Crystal record: LiCu2TaSeS3 (Ima2)

This crystal was modelled from LiCu2TaSe4 (P-42m; itself a constructed crystal) by replacing 75% of the Se by S in an ordered pattern, then rearranging the S and Se atoms into a pattern of space group Ima2.

How was it computed?
VASP relaxed the cell in HSE06, with PBE PAW potentials (Li_sv, S, Cu, Se, Ta_pv), a 520 eV cutoff, Gaussian smearing of 0.02 eV, 25% exact exchange screened at 0.2 1/Å, and energies, forces and stresses corrected to twice the k-points along each axis by r2SCAN's change. A copy was also relaxed with r2SCAN (VASP).

Computing times, on virtual CPUs of a shared Intel Xeon server
Method | k-points | One run
HSE06 (VASP) | 2×2×2 | 7.3 min on 16 CPUs
r2SCAN (VASP) | 4×4×4 | 5.6 min on 16 CPUs
TM (VASP) | 4×4×4 | 43 min on 6 CPUs
sX-LDA (VASP) | 2×2×2 | 8 min on 12 CPUs
One run is the wall time to compute the 16-atom cell from scratch, at fixed geometry with those k-points, plus any analysis of its bands, orbitals and charges, which differs between methods. Semilocal runs correct the energies, forces and stresses of HSE06 (VASP) for a coarse k-mesh, and a single run's time leaves them out.

The formation energy's elemental references include the S8 molecule. The HSE06 k-mesh is coarse, which can put its gap about 0.05 eV off.

Where are the atoms?
The crystal is orthorhombic (Ima2). Its primitive cell in POSCAR format:
LiCu2TaSeS3
1.0
5.7101 5.6043 -0.1384
5.5 -5.6038 0.0013
-5.68 -0.0752 -6.0577
Li Cu S Se Ta
2 4 6 2 2
Direct
0.0068 0.0166 0.9998
0.5068 0.4833 0.9998
0.0111 0.0042 0.5084
0.5107 0.5038 0.5076
0.0107 0.5038 0.5076
0.5111 0.0042 0.5084
0.0988 0.8613 0.7205
0.5988 0.3591 0.7205
0.1541 0.3885 0.2943
0.6355 0.8613 0.7205
0.1355 0.3591 0.7205
0.6541 0.4058 0.2943
0.6415 0.8816 0.2691
0.1415 0.8875 0.2691
0.7583 0.7508 0.5027
0.2583 0.2519 0.5027

What is known of its stability?
At 0 K, the machine-learned potential MACE-MPA-0 finds no imaginary vibration at the zone centre.

What does the calculation predict?
Property | HSE06 | r2SCAN
Band gap (eV) | 2.75 | 1.95
Formation energy (eV/atom) | −0.908 | −0.909
Volume per atom (Å³) | 24.06 | 23.30

In HSE06 the gap is indirect; the valence edge is mainly Cu d, S p and Se p.